Relaxed point defects in TiS (P63/mmc)

Each is one defect in a periodic cell, named by the atoms that it adds and removes. Nearby atoms may have rearranged, and its site needn't be the most stable one. Unless it was free, the lattice is the bulk crystal's, which may come from another functional.

One interstitial Be atom (BeS36Ti36, net moment 1.2 μB), relaxed in r2SCAN with the lattice free:
73
Lattice="4.909 8.5026 0 4.909 -8.5026 0 0 0 -12.8532" pbc="T T T"
S 4.815 -6.568 -11.252
S 3.264 -3.789 -11.252
S 6.541 -3.788 -11.252
S 1.632 -1.055 -11.252
S 4.902 -0.951 -11.252
S 8.179 -0.951 -11.252
Be 1.632 0.938 -11.252
S 3.358 1.934 -11.252
S 6.541 1.888 -11.252
S 4.909 4.714 -11.252
Ti 6.541 -5.673 -9.629
Ti 4.896 -2.846 -9.646
Ti 3.271 -0.008 -9.629
Ti 6.541 0.002 -9.646
Ti 9.811 -0.008 -9.629
Ti 4.921 2.837 -9.622
Ti 8.161 2.837 -9.622
Ti 6.541 5.642 -9.622
Ti 3.276 5.657 -9.646
S 6.541 -1.896 -8.052
S 4.903 -4.727 -8.03
S 3.271 -1.9 -8.03
S 1.632 0.938 -8.003
S 4.909 0.937 -8.03
S 8.173 0.937 -8.03
S 3.27 3.776 -8.03
S 6.541 3.772 -8.015
S 4.902 6.602 -8.03
Ti 6.541 -5.668 -6.426
Ti 4.912 -2.837 -6.433
Ti 8.17 -2.837 -6.433
Ti 3.275 -0.011 -6.426
Ti 6.541 -0.016 -6.433
Ti 9.807 -0.011 -6.426
Ti 4.9 2.825 -6.424
Ti 8.181 2.825 -6.424
Ti 6.541 5.666 -6.424
S 4.906 -6.621 -4.825
S 3.273 -3.783 -4.825
S 6.541 -3.781 -4.825
S 4.909 -0.954 -4.825
S 8.173 -0.954 -4.825
S 1.632 -0.95 -4.825
S 3.267 1.882 -4.825
S 6.541 1.877 -4.825
S 4.899 4.72 -4.825
Ti 6.541 -5.668 -3.225
Ti 4.912 -2.837 -3.217
Ti 8.17 -2.837 -3.217
Ti 3.275 -0.011 -3.225
Ti 6.541 -0.016 -3.217
Ti 9.807 -0.011 -3.225
Ti 4.9 2.825 -3.226
Ti 8.181 2.825 -3.226
Ti 6.541 5.666 -3.226
S 4.903 -4.727 -1.62
S 3.271 -1.9 -1.62
S 6.541 -1.896 -1.598
S 1.632 0.938 -1.647
S 4.909 0.937 -1.62
S 8.173 0.937 -1.62
S 3.27 3.776 -1.62
S 6.541 3.772 -1.635
S 4.902 6.602 -1.62
Ti 6.541 -5.673 -0.021
Ti 4.896 -2.846 -0.004
Ti 3.271 -0.008 -0.021
Ti 6.541 0.002 -0.004
Ti 9.811 -0.008 -0.021
Ti 4.921 2.837 -0.028
Ti 8.161 2.837 -0.028
Ti 6.541 5.642 -0.028
Ti 3.276 5.657 -0.004
